Relaxed structures: I4/mmm MoSi2(110) on Fm-3m Cu(111)

1 cell of MoSi2(110) on 3 of Cu(111), with [1-1-1] along [1-21]; the film is strained by −3.1% and −3.3% in the plane and +0.8% along its normal. The learned potential PET-MAD placed the film on the substrate, for up to three pairs of terminations. DFT then relaxed up to 6 Å on each side of the interface, with the rest of the substrate held and the rest of the film rigid, and the same atoms of each slab alone.

The interface (18 Cu, 6 Mo and 12 Si atoms), relaxed in r2SCAN+rVV10:
36
Lattice="0 4.3716 0 -3.7859 -2.1858 0 0 0 38.4" pbc="T T F"
Cu -3.785 0.724 7.352
Cu -1.261 0.724 7.352
Cu -2.523 2.909 7.352
Cu -2.524 1.452 9.379
Cu 0 1.452 9.379
Cu -1.262 3.638 9.379
Cu -2.519 0.002 11.412
Cu -3.781 2.188 11.412
Cu -1.257 2.188 11.412
Cu -3.779 0.729 13.458
Cu -1.252 0.729 13.452
Cu -2.516 2.917 13.452
Cu -3.779 -0.727 15.506
Cu -1.259 -0.721 15.503
Cu -2.51 1.466 15.493
Cu -3.782 -2.152 17.541
Cu -2.508 0.008 17.544
Cu -1.293 2.182 17.554
Si -2.536 -1.454 19.665
Si -1.266 0.759 19.668
Mo -0.019 2.927 19.799
Si -3.168 -0.343 21.997
Si -0.637 -0.348 21.996
Mo -1.902 1.841 22.027
Si -2.533 -1.443 24.281
Si -1.277 0.748 24.281
Mo -0.013 2.931 24.3
Si -0.643 -0.351 26.572
Si -3.168 -0.345 26.572
Mo -1.905 1.837 26.571
Mo -0.01 2.931 28.821
Si -2.534 -1.44 28.86
Si -1.273 0.746 28.861
Mo -1.899 1.84 31.034
Si -0.629 -0.361 31.134
Si -3.171 -0.329 31.132

The strained slab of I4/mmm MoSi2(110) alone (6 Mo and 12 Si atoms), relaxed in r2SCAN+rVV10:
18
Lattice="0 4.3716 0 -3.7859 -2.1858 0 0 0 25.6" pbc="T T F"
Si -1.279 0.755 7.079
Si -2.518 2.903 7.078
Mo -0.006 2.922 7.162
Si -3.165 -0.348 9.345
Si -0.632 4.006 9.345
Mo -1.899 1.829 9.387
Si -2.526 -1.452 11.649
Si -1.27 0.738 11.649
Mo -0.005 2.922 11.654
Si -3.16 -0.354 13.932
Si -0.636 -0.36 13.931
Mo -1.898 1.829 13.931
Si -2.526 -1.449 16.22
Si -1.265 0.738 16.221
Mo -0.003 2.923 16.181
Mo -1.892 1.832 18.394
Si -3.164 -0.337 18.492
Si -0.622 4.002 18.494
